Relaxed surfaces of CsGe2Ta8Te8 (P422)

Miller indices refer to the conventional cell with roughly a = 10.3 Å, c = 4.8 Å. A slab's termination, or an adsorbate's site, needn't be the most stable one. Unless it was free, the lattice is the bulk crystal's, which may come from another functional.

A (110) slab (3 Cs, 6 Ge, 24 Ta and 24 Te atoms), relaxed in r2SCAN+rVV10:
57
Lattice="4.8623 0 0 0 14.6994 0 0 0 38.4304" pbc="T T F"
Te 3.646 1.514 8.084
Te 1.216 13.185 8.084
Ta 1.215 0.903 9.587
Ta 3.647 13.797 9.587
Te 1.216 3.702 10.232
Te 3.646 10.998 10.232
Ta 3.646 2.153 10.858
Ta 1.216 12.546 10.858
Ge 0 0 11.731
Ge 2.431 0 11.732
Cs 0 7.35 12.255
Ta 1.213 2.148 12.632
Ta 3.649 12.551 12.632
Te 3.638 3.678 13.272
Te 1.224 11.021 13.272
Ta 3.647 0.889 13.879
Ta 1.215 13.81 13.879
Te 1.218 1.507 15.42
Te 3.644 13.192 15.42
Te 1.229 5.825 15.548
Te 3.633 8.874 15.548
Ta 3.649 6.457 17.076
Ta 1.213 8.242 17.076
Te 3.643 3.665 17.701
Te 1.219 11.035 17.701
Ta 1.215 5.205 18.33
Ta 3.647 9.495 18.33
Cs 0 0 19.215
Ge 0 7.35 19.215
Ge 2.431 7.35 19.215
Ta 3.647 5.205 20.1
Ta 1.215 9.495 20.1
Te 1.219 3.665 20.729
Te 3.643 11.035 20.729
Ta 1.213 6.457 21.355
Ta 3.649 8.242 21.355
Te 3.633 5.825 22.883
Te 1.229 8.874 22.883
Te 3.644 1.507 23.01
Te 1.218 13.192 23.01
Ta 1.215 0.889 24.552
Ta 3.647 13.81 24.552
Te 1.224 3.678 25.159
Te 3.638 11.021 25.159
Ta 3.649 2.148 25.798
Ta 1.213 12.551 25.798
Cs 0 7.35 26.175
Ge 0 0 26.7
Ge 2.431 0 26.699
Ta 1.216 2.153 27.572
Ta 3.646 12.546 27.572
Te 3.646 3.702 28.199
Te 1.216 10.998 28.199
Ta 3.647 0.903 28.843
Ta 1.215 13.797 28.843
Te 1.216 1.514 30.346
Te 3.646 13.185 30.346

A (111) slab (3 Cs, 6 Ge, 24 Ta and 24 Te atoms), relaxed in r2SCAN+rVV10 with the first 26 atoms held:
57
Lattice="11.4751 0 0 2.0603 11.2886 0 0 0 30.5813" pbc="T T F"
Ta 8.783 4.536 12.741
Ta 3.866 4.385 13.096
Te 5.449 9.331 13.085
Ge 6.324 5.275 13.263
Te 2.491 6.864 13.441
Ta 7.641 7.533 13.431
Ta 6.61 2.724 13.786
Te 1.458 3.179 14.28
Te 10.157 6.508 14.281
Ta 5.008 6.966 14.769
Ta 3.979 2.157 15.122
Te 9.131 2.829 15.105
Ge 5.294 4.416 15.291
Cs 12.062 10.06 15.291
Te 6.166 0.356 15.476
Ta 7.752 5.304 15.459
Ta 2.837 5.155 15.812
Te 2.363 0.007 16.3
Te 7.2 7.968 16.301
Ta 6.722 2.817 16.796
Te 3.389 7.612 17.14
Ta 1.806 2.667 17.151
Ge 4.264 3.556 17.318
Te 11.906 5.146 17.496
Ta 5.58 5.815 17.486
Ta 4.55 1.005 17.841
Te 6.687 3.635 8.059
Ta 5.717 5.93 9.237
Te 4.831 8.556 9.166
Ta 8.586 4.211 9.965
Te 3.43 4.838 10.266
Te 11.181 4.743 10.733
Ge 7.54 6.258 10.89
Ta 6.95 8.654 10.943
Ta 6.074 3.904 11.108
Cs 0.936 1.007 11.193
Te 8.263 1.961 11.499
Ta 9.784 6.929 11.651
Ta 4.954 6.826 11.758
Te 9.351 9.64 11.885
Te 4.475 1.69 12.213
Te 10.911 1.456 18.285
Te 8.124 4.76 18.325
Ta 2.936 5.247 18.819
Ta 1.948 0.549 19.134
Te 7.038 1.083 19.209
Ge 3.239 2.713 19.32
Ta 5.69 3.591 19.52
Cs 9.463 8.063 19.513
Te 6.105 10.054 19.592
Ta 0.839 3.379 19.767
Te 5.088 6.25 20.373
Ta 4.639 1.244 20.82
Te 1.349 5.773 21.163
Ta 3.57 4.04 21.444
Ge 2.123 1.798 21.487
Te 6.063 3.111 22.328

A (320) slab (4 Cs, 8 Ge, 32 Ta and 32 Te atoms), relaxed in r2SCAN+rVV10 with the first 51 atoms held:
76
Lattice="4.8623 0 0 0 37.4762 0 0 0 32.8279" pbc="T T F"
Ta 3.647 32.318 12.544
Ta 3.647 11.077 12.697
Te 3.642 8.223 12.773
Te 1.22 30.694 12.847
Ta 1.215 12.825 13.047
Ta 1.215 36.519 13.384
Cs 0 4.324 13.531
Ta 1.215 9.606 13.678
Te 1.22 25.188 13.956
Ta 1.215 33.299 14.015
Te 1.22 15.431 14.215
Te 3.642 0.426 14.289
Ta 3.647 35.048 14.365
Ta 3.647 13.806 14.518
Te 3.642 28.144 14.547
Ge 0 11.531 14.973
Ge 2.431 11.531 14.973
Ta 3.647 9.256 15.427
Te 3.642 32.394 15.398
Ta 3.647 25.491 15.58
Te 1.22 7.631 15.73
Te 3.642 22.637 15.656
Ta 1.215 27.239 15.93
Te 1.22 35.351 15.99
Ta 1.215 13.457 16.267
Cs 0 18.738 16.414
Ta 1.215 24.02 16.561
Te 1.22 2.125 16.838
Ta 1.215 10.237 16.898
Te 1.22 29.845 17.098
Ta 3.647 11.985 17.248
Te 3.642 14.84 17.172
Te 3.642 5.082 17.43
Ta 3.647 28.22 17.401
Ge 0 25.945 17.855
Ge 2.431 25.945 17.855
Te 3.642 9.332 18.281
Ta 3.647 23.67 18.309
Ta 3.647 2.429 18.463
Te 3.642 37.051 18.539
Te 1.22 22.045 18.613
Ta 1.215 4.177 18.813
Te 1.22 12.289 18.872
Ta 1.215 27.871 19.15
Cs 0 33.152 19.297
Ta 1.215 0.957 19.444
Ta 1.215 24.651 19.781
Te 1.22 6.783 19.981
Ta 3.647 26.399 20.131
Te 3.642 29.254 20.055
Ta 3.647 5.158 20.284
Te 1.214 33.823 8.2
Te 3.647 36.79 8.794
Ta 3.646 34.128 9.805
Te 3.636 31.252 9.871
Ta 1.215 35.894 10.153
Ta 1.214 32.665 10.802
Te 1.215 10.766 11.083
Cs 0.026 27.745 11.184
Te 1.221 1.042 11.327
Ta 3.647 36.87 11.639
Te 3.647 13.735 11.676
Ge 0 34.596 12.084
Ge 2.431 34.595 12.084
Ge 2.432 2.881 20.75
Ge 0.001 2.882 20.751
Te 3.647 23.743 21.15
Ta 3.648 0.597 21.185
Te 1.222 36.418 21.483
Te 1.215 26.71 21.742
Ta 1.217 4.81 22.042
Ta 1.217 1.556 22.671
Te 3.648 6.159 22.948
Ta 3.647 3.313 23.033
Te 3.648 0.646 24.029
Te 1.216 3.621 24.626

A (001) slab (3 Cs, 6 Ge, 24 Ta and 24 Te atoms), relaxed in r2SCAN+rVV10 with the first 19 atoms held:
57
Lattice="10.394 0 0 0 10.394 0 0 0 29.7557" pbc="T T F"
Ge 0 0 13.052
Ta 2.145 0.884 14.269
Te 6.729 1.533 14.263
Ta 9.51 2.145 14.269
Te 1.533 3.665 14.263
Te 8.861 6.729 14.263
Ta 0.884 8.249 14.269
Te 3.665 8.861 14.263
Ta 8.249 9.51 14.269
Ge 0 0 15.483
Cs 5.197 5.197 15.483
Ta 8.249 0.884 16.698
Te 3.665 1.533 16.703
Ta 0.884 2.145 16.698
Te 8.861 3.665 16.703
Te 1.533 6.729 16.703
Ta 9.51 8.249 16.698
Te 6.729 8.861 16.703
Ta 2.145 9.51 16.698
Ge 0 0 8.048
Te 6.819 1.57 9.405
Te 1.57 3.575 9.405
Te 8.824 6.819 9.405
Te 3.575 8.824 9.405
Ta 2.096 0.809 9.482
Ta 9.585 2.096 9.482
Ta 0.809 8.298 9.482
Ta 8.298 9.585 9.482
Cs 5.197 5.197 10.367
Ge 0 0 10.651
Ta 8.258 0.908 11.828
Te 3.676 1.489 11.798
Ta 0.908 2.136 11.828
Te 8.905 3.676 11.798
Te 1.489 6.718 11.798
Ta 9.486 8.258 11.828
Te 6.718 8.905 11.798
Ta 2.136 9.486 11.828
Ge 0 0 17.99
Te 6.64 1.544 19.023
Te 1.544 3.754 19.023
Te 8.85 6.64 19.023
Te 3.754 8.85 19.023
Ta 2.1 0.878 19.137
Ta 9.516 2.1 19.137
Ta 0.878 8.294 19.137
Ta 8.294 9.516 19.137
Cs 5.197 5.197 20.567
Ge 0 0 20.868
Ta 8.12 0.927 21.248
Ta 0.927 2.274 21.248
Ta 9.467 8.12 21.248
Ta 2.274 9.467 21.248
Te 3.527 1.487 21.818
Te 8.907 3.527 21.818
Te 1.487 6.867 21.818
Te 6.867 8.907 21.818

A (210) slab (3 Cs, 6 Ge, 24 Ta and 24 Te atoms), relaxed in r2SCAN+rVV10 with the first 34 atoms held:
57
Lattice="4.8623 0 0 0 23.2418 0 0 0 33.604" pbc="T T F"
Te 1.22 14.63 12.422
Te 1.22 9.029 12.838
Ta 1.215 20.344 13.677
Te 3.642 11.889 13.792
Ta 1.215 17.07 13.904
Te 3.642 6.287 14.209
Cs 0 2.324 14.478
Ta 3.647 9.128 14.488
Ta 3.647 18.762 14.468
Te 3.642 21.604 14.746
Ta 1.215 10.82 15.052
Te 3.642 16.001 15.164
Ta 1.215 7.547 15.279
Te 1.22 18.861 16.117
Te 1.22 13.26 16.534
Ta 3.647 11.611 16.634
Ge 0 9.297 16.802
Ge 2.431 9.297 16.802
Ta 3.647 6.983 16.97
Te 1.22 5.333 17.07
Te 1.22 22.974 17.487
Ta 1.215 11.047 18.325
Te 3.642 2.593 18.44
Ta 1.215 7.774 18.552
Te 3.642 20.232 18.858
Ta 3.647 9.465 19.116
Cs 0 16.269 19.126
Ta 3.647 23.073 19.136
Te 3.642 12.307 19.395
Ta 1.215 1.523 19.7
Te 3.642 6.704 19.812
Ta 1.215 21.492 19.927
Te 1.22 9.565 20.766
Te 1.22 3.964 21.182
Te 1.214 18.319 8.197
Te 3.647 21.188 9.157
Te 3.635 15.56 9.528
Ta 3.646 18.421 9.828
Cs 4.855 11.924 10.418
Ta 1.215 20.129 10.395
Ta 1.213 16.844 10.633
Te 1.221 22.587 11.888
Ta 3.647 20.911 11.989
Ge 2.43 18.599 12.148
Ge 4.862 18.599 12.148
Ta 3.647 16.285 12.309
Ta 3.648 2.327 21.286
Ge 0.001 0.003 21.463
Ge 2.432 0.002 21.462
Ta 3.648 20.922 21.61
Te 1.222 19.243 21.702
Ta 1.218 1.755 22.985
Ta 1.217 21.689 23.204
Ta 3.647 0.148 23.781
Te 3.648 2.982 24.053
Te 3.648 20.619 24.438
Te 1.216 0.254 25.4

A (221) slab (4 Cs, 8 Ge, 32 Ta and 32 Te atoms), relaxed in r2SCAN+rVV10 with the first 47 atoms held:
76
Lattice="14.2339 0 0 6.6438 12.5882 0 0 0 32.5108" pbc="T T F"
Te 11.67 0.215 12.593
Ta 6.665 2.977 12.834
Te 13.337 3.751 12.851
Ta 5.004 0.516 13.302
Ge 2.607 1.572 13.324
Ta 9.066 11.547 13.346
Te 16.549 5.688 13.796
Ta 6.114 11.228 13.813
Te 6.221 5.512 14.054
Te 18.216 9.223 14.053
Ta 4.084 3.503 14.299
Te 7.876 9.039 14.322
Ge 0.946 0.571 14.79
Ta 12.784 1.627 14.811
Ta 15.364 3.183 14.768
Cs 11.385 6.865 14.79
Te 11.1 10.983 15.257
Ta 17.766 11.753 15.28
Te 6.111 1.924 15.526
Te 14.992 10.8 15.525
Ta 3.343 0.974 15.766
Te 10.015 1.748 15.783
Ta 8.326 11.101 16.233
Ta 5.744 9.544 16.278
Ge 20.163 12.157 16.255
Te 13.227 3.685 16.728
Ta 17.026 9.225 16.745
Te 2.899 3.509 16.986
Te 14.894 7.22 16.985
Ta 14.996 1.5 17.231
Te 4.554 7.036 17.254
Ta 12.043 1.18 17.7
Cs 8.063 4.862 17.721
Ge 18.502 11.156 17.721
Ta 16.106 12.212 17.743
Te 7.778 8.98 18.188
Ta 14.444 9.75 18.212
Te 11.67 8.797 18.456
Te 9.433 12.509 18.457
Ta 6.665 11.56 18.698
Te 13.337 12.334 18.715
Ta 16.656 7.541 19.209
Ta 5.004 9.099 19.165
Ge 16.841 10.154 19.187
Te 9.905 1.682 19.66
Ta 13.704 7.222 19.677
Te 13.811 1.506 19.918
Te 4.327 0.854 8.232
Ta 3.265 3.017 9.52
Te 14.91 2.158 9.673
Te 17.071 5.73 9.79
Ta 5.74 0.894 10.611
Ta 2.857 0.659 10.941
Te 7.357 11.197 11.108
Te 8.321 1.609 11.153
Te 11.37 10.991 11.423
Ge 4.506 2.734 11.674
Cs 15.441 10.301 11.731
Ta 1.934 3.592 11.883
Ta 4.317 5.169 12.062
Ta 14.463 1.146 12.343
Te 15.438 5.115 20.182
Ta 18.317 12.083 20.174
Ge 15.169 9.133 20.602
Ta 12.854 10.181 20.584
Ta 15.327 11.748 20.634
Cs 4.088 2.603 20.673
Te 4.404 6.936 21.154
Te 6.124 10.499 21.374
Ta 17.55 9.533 21.646
Ta 15.891 7.185 22.039
Ge 13.379 8.08 22.154
Te 13.214 12.179 22.533
Te 17.058 12.052 22.852
Ta 15.014 10.041 22.966
Te 16.979 8.498 24.248

A (201) slab (3 Cs, 6 Ge, 24 Ta and 24 Te atoms), relaxed in r2SCAN+rVV10 with the first 28 atoms held:
57
Lattice="10.394 0 0 0 14.2339 0 0 0 30.2709" pbc="T T F"
Ta 9.51 14.024 12.783
Ta 2.145 10.15 13.076
Te 8.861 6.456 13.198
Te 6.729 13.573 13.197
Ge 0 11.627 13.36
Te 8.861 2.564 13.522
Te 6.729 9.68 13.523
Ta 2.145 13.103 13.644
Ta 9.51 9.229 13.937
Ta 0.884 1.45 14.557
Ta 8.249 11.812 14.852
Te 3.665 1.007 14.979
Te 1.533 8.123 14.98
Cs 5.197 6.171 15.135
Ge 0 13.288 15.135
Te 1.533 4.218 15.291
Te 3.665 11.335 15.292
Ta 8.249 0.529 15.418
Ta 0.884 10.891 15.714
Ta 9.51 3.112 16.333
Ta 2.145 13.472 16.627
Te 6.729 2.661 16.748
Te 8.861 9.778 16.748
Ge 0 0.715 16.911
Te 8.861 5.885 17.073
Te 6.729 13.002 17.074
Ta 2.145 2.191 17.195
Ta 9.51 12.551 17.488
Te 1.566 11.881 8.25
Ta 9.633 10.725 9.317
Ge 0.001 8.205 9.708
Te 6.877 10.206 9.652
Te 8.88 13.456 9.926
Cs 5.163 0.583 10.022
Ta 2.054 9.856 10.127
Ta 0.898 12.371 11.011
Ta 8.333 8.549 11.378
Te 3.679 11.815 11.441
Ge 0.008 9.984 11.605
Te 3.52 8.01 11.692
Te 1.541 0.946 11.75
Ta 8.255 11.443 11.851
Ta 0.777 7.652 12.195
Ta 0.875 4.683 17.848
Ta 8.324 0.92 18.4
Cs 5.151 10.134 18.601
Te 1.526 11.424 18.562
Ta 8.208 3.712 18.738
Te 3.774 0.359 18.761
Te 3.489 4.54 18.802
Ge 0.045 2.67 19.006
Ta 0.891 0.023 19.211
Ta 2.302 2.321 19.975
Te 8.858 12.985 20.284
Te 6.944 2.404 20.813
Ta 9.488 1.353 20.884
Te 1.487 0.857 22.161

A (201) slab (5 Cs, 10 Ge, 40 Ta and 40 Te atoms), relaxed in r2SCAN+rVV10 with the first 28 atoms held:
95
Lattice="10.394 0 0 0 14.2339 0 0 0 37.3721" pbc="T T F"
Ta 9.51 3.112 16.333
Ta 2.145 13.472 16.627
Te 6.729 2.661 16.748
Te 8.861 9.778 16.748
Ge 0 0.715 16.911
Te 8.861 5.885 17.073
Te 6.729 13.002 17.074
Ta 2.145 2.191 17.195
Ta 9.51 12.551 17.488
Ta 0.884 4.772 18.108
Ta 8.249 0.9 18.403
Te 3.665 4.328 18.53
Te 1.533 11.445 18.53
Ge 0 2.376 18.686
Cs 5.197 9.493 18.686
Te 3.665 0.423 18.842
Te 1.533 7.54 18.842
Ta 8.249 3.851 18.969
Ta 0.884 14.213 19.264
Ta 9.51 6.434 19.884
Ta 2.145 2.56 20.177
Te 6.729 5.983 20.298
Te 8.861 13.1 20.299
Ge 0 4.037 20.461
Te 6.729 2.09 20.624
Te 8.861 9.207 20.624
Ta 2.145 5.513 20.745
Ta 9.51 1.639 21.039
Te 1.705 11.829 8.288
Ta 9.699 10.76 9.301
Cs 5.243 0.047 9.607
Te 6.906 10.354 9.557
Ge 0.007 8.223 9.71
Te 9.024 13.506 9.895
Ta 2.107 9.8 10.185
Ta 0.978 12.346 11.021
Ta 8.287 8.644 11.29
Te 3.722 11.72 11.548
Ge 0.019 9.988 11.611
Te 1.637 0.914 11.769
Te 3.51 7.922 11.764
Ta 8.301 11.5 11.796
Ta 0.748 7.634 12.205
Ta 9.575 14.048 12.774
Te 8.74 6.561 13.138
Ta 2.129 10.066 13.121
Te 6.774 13.63 13.177
Te 6.712 9.764 13.402
Ge 0.021 11.631 13.365
Te 8.909 2.568 13.506
Ta 2.182 13.085 13.678
Ta 9.457 9.239 13.911
Ta 0.916 1.455 14.566
Ta 8.253 11.837 14.833
Cs 5.222 5.874 14.867
Te 3.684 0.985 15.006
Te 1.433 8.062 14.978
Ge 0.009 13.292 15.134
Te 1.527 4.224 15.287
Te 3.659 11.296 15.347
Ta 8.259 0.551 15.411
Ta 0.866 10.883 15.724
Ta 0.884 8.076 21.645
Ta 8.254 4.221 21.947
Te 1.522 0.527 22.118
Te 3.675 7.646 22.061
Te 1.566 10.828 22.198
Cs 5.271 12.919 22.155
Ge 0.005 5.716 22.251
Te 3.664 3.746 22.379
Ta 8.274 7.171 22.5
Ta 0.879 3.304 22.815
Ta 9.527 9.746 23.438
Ta 2.134 5.886 23.717
Te 6.65 9.265 23.724
Te 8.846 2.208 23.873
Te 6.734 5.473 24.14
Ge 0.009 7.445 24.07
Ta 2.114 8.858 24.273
Te 8.905 12.602 24.389
Ta 9.521 4.986 24.571
Ta 0.943 11.341 24.819
Ta 8.293 7.59 25.478
Cs 5.153 2.66 25.749
Te 1.519 3.86 25.664
Te 3.749 7.029 25.849
Ta 8.121 10.338 25.777
Te 3.541 11.163 25.789
Ge 0.019 9.445 26.133
Ta 0.882 6.707 26.335
Ta 2.286 9.01 27.046
Te 8.851 5.436 27.368
Te 6.866 9.018 27.845
Ta 9.455 8.051 27.954
Te 1.464 7.538 29.23

A (211) slab (4 Cs, 8 Ge, 32 Ta and 32 Te atoms), relaxed in r2SCAN+rVV10 with the first 46 atoms held:
76
Lattice="11.4751 0 0 -4.1205 13.6244 0 0 0 33.1868" pbc="T T F"
Te 3.389 3.703 12.547
Te 7.071 10.51 12.542
Cs -1.473 6.001 12.889
Ge 2.204 12.813 12.889
Ta 1.918 10.222 13.149
Ta 4.662 12.014 13.313
Ta -0.254 12.263 13.608
Ta 7.752 1.163 13.851
Ta 2.837 1.411 14.143
Ta 5.58 3.203 14.307
Ge 5.294 0.613 14.569
Te 0.431 2.911 14.91
Te 4.106 9.728 14.917
Te 5.139 5.962 15.212
Te -2.663 12.778 15.218
Ta 2.948 4.143 15.417
Ta 2.49 12.131 15.402
Te 8.097 3.5 15.606
Te 0.302 10.307 15.6
Te 1.329 6.551 15.907
Te 5.01 13.357 15.902
Ge 4.264 2.036 16.249
Cs 7.941 8.848 16.249
Ta -0.142 13.07 16.509
Ta 6.722 1.237 16.673
Ta 1.806 1.486 16.968
Ta 5.692 4.011 17.211
Ta 0.776 4.258 17.503
Ta 3.52 6.05 17.667
Ge 3.234 3.46 17.929
Te -1.629 5.758 18.27
Te 2.045 12.575 18.277
Te -0.603 2.001 18.578
Te 3.079 8.809 18.572
Ta 4.55 1.354 18.762
Ta 0.888 6.99 18.777
Te 6.037 6.348 18.966
Te -1.758 13.154 18.96
Te 7.071 2.58 19.261
Te -0.732 9.398 19.267
Ge 2.204 4.884 19.609
Cs 5.881 11.696 19.609
Ta 1.918 2.293 19.869
Ta 4.662 4.084 20.033
Ta -0.254 4.334 20.328
Ta 3.631 6.858 20.571
Te 0.754 10.697 8.096
Te 9.378 0.039 8.449
Ta 2.816 12.37 8.839
Te 5.424 0.999 9.22
Cs 0.802 2.569 9.733
Ta 1.647 9.556 10.45
Ta 0.857 12.193 10.801
Ta 5.736 12.208 10.776
Ge 3.481 11.164 10.902
Ta 7.659 0.328 11.002
Te -1.637 13.585 11.53
Te 7.212 3.153 11.837
Te 2.573 7.421 11.926
Te -0.669 9.917 11.893
Ta 5.003 1.303 12.074
Ta 4.489 9.393 12.288
Te 10.185 0.781 12.396
Ta -1.189 7.067 20.821
Ta 1.451 8.807 20.954
Ge 1.193 6.29 21.261
Te 4.11 1.778 21.615
Te 8.899 4.894 21.9
Ta 2.498 4.211 22.141
Te 3.923 9.156 22.278
Te 0.299 2.433 22.357
Te 4.985 5.478 22.637
Ge 0.095 7.83 23.025
Ta -0.08 5.175 23.139
Ta 2.581 6.895 23.294
Te 2.032 4.677 24.916

A (101) slab (3 Cs, 6 Ge, 24 Ta and 24 Te atoms), relaxed in r2SCAN+rVV10 with the first 27 atoms held:
57
Lattice="10.394 0 0 0 11.4751 0 0 0 30.5045" pbc="T T F"
Te 6.729 3.249 12.603
Te 1.533 8.984 12.594
Ta 9.51 2.692 12.857
Ge 0 5.151 13.05
Cs 5.197 10.888 13.05
Ta 9.51 7.609 13.243
Te 1.533 1.318 13.506
Te 6.729 7.052 13.498
Ta 2.145 6.467 13.777
Ta 8.249 4.865 14.526
Te 3.665 4.275 14.797
Te 8.861 10.018 14.804
Ta 0.884 3.723 15.061
Ge 0 6.181 15.252
Ta 0.884 8.638 15.444
Te 8.861 2.344 15.7
Te 3.665 8.086 15.708
Ta 8.249 7.497 15.978
Ta 2.145 5.895 16.727
Te 6.729 5.309 17.007
Te 1.533 11.044 16.998
Ta 9.51 4.753 17.262
Cs 5.197 1.473 17.454
Ge 0 7.211 17.454
Ta 9.51 9.669 17.647
Te 1.533 3.378 17.91
Te 6.729 9.113 17.902
Te 1.543 6.739 8.095
Te 6.919 4.792 8.778
Cs 5.21 8.197 8.839
Ta 9.5 5.769 9.065
Ta 2.295 4.546 9.645
Te 3.521 2.096 10.051
Ta 8.196 2.911 10.353
Te 8.856 8.065 10.432
Ge 0.033 3.949 10.455
Ta 0.914 1.697 10.911
Te 8.905 0.317 10.991
Ta 0.895 6.528 11.063
Te 3.773 6.03 11.433
Ta 8.318 5.434 11.559
Ta 2.1 3.849 12.314
Ta 2.141 8.548 18.174
Ta 8.248 6.933 18.94
Te 8.839 0.542 19.178
Te 3.659 6.399 19.22
Ta 0.894 5.794 19.465
Ge 0.008 8.235 19.622
Ta 0.799 10.641 19.786
Te 3.553 10.152 20.111
Te 8.884 4.448 20.153
Ta 8.312 9.498 20.32
Ta 2.077 7.943 21.05
Te 6.812 7.396 21.381
Ta 9.563 6.862 21.577
Ge 0.004 9.352 21.969
Te 1.516 5.476 22.244
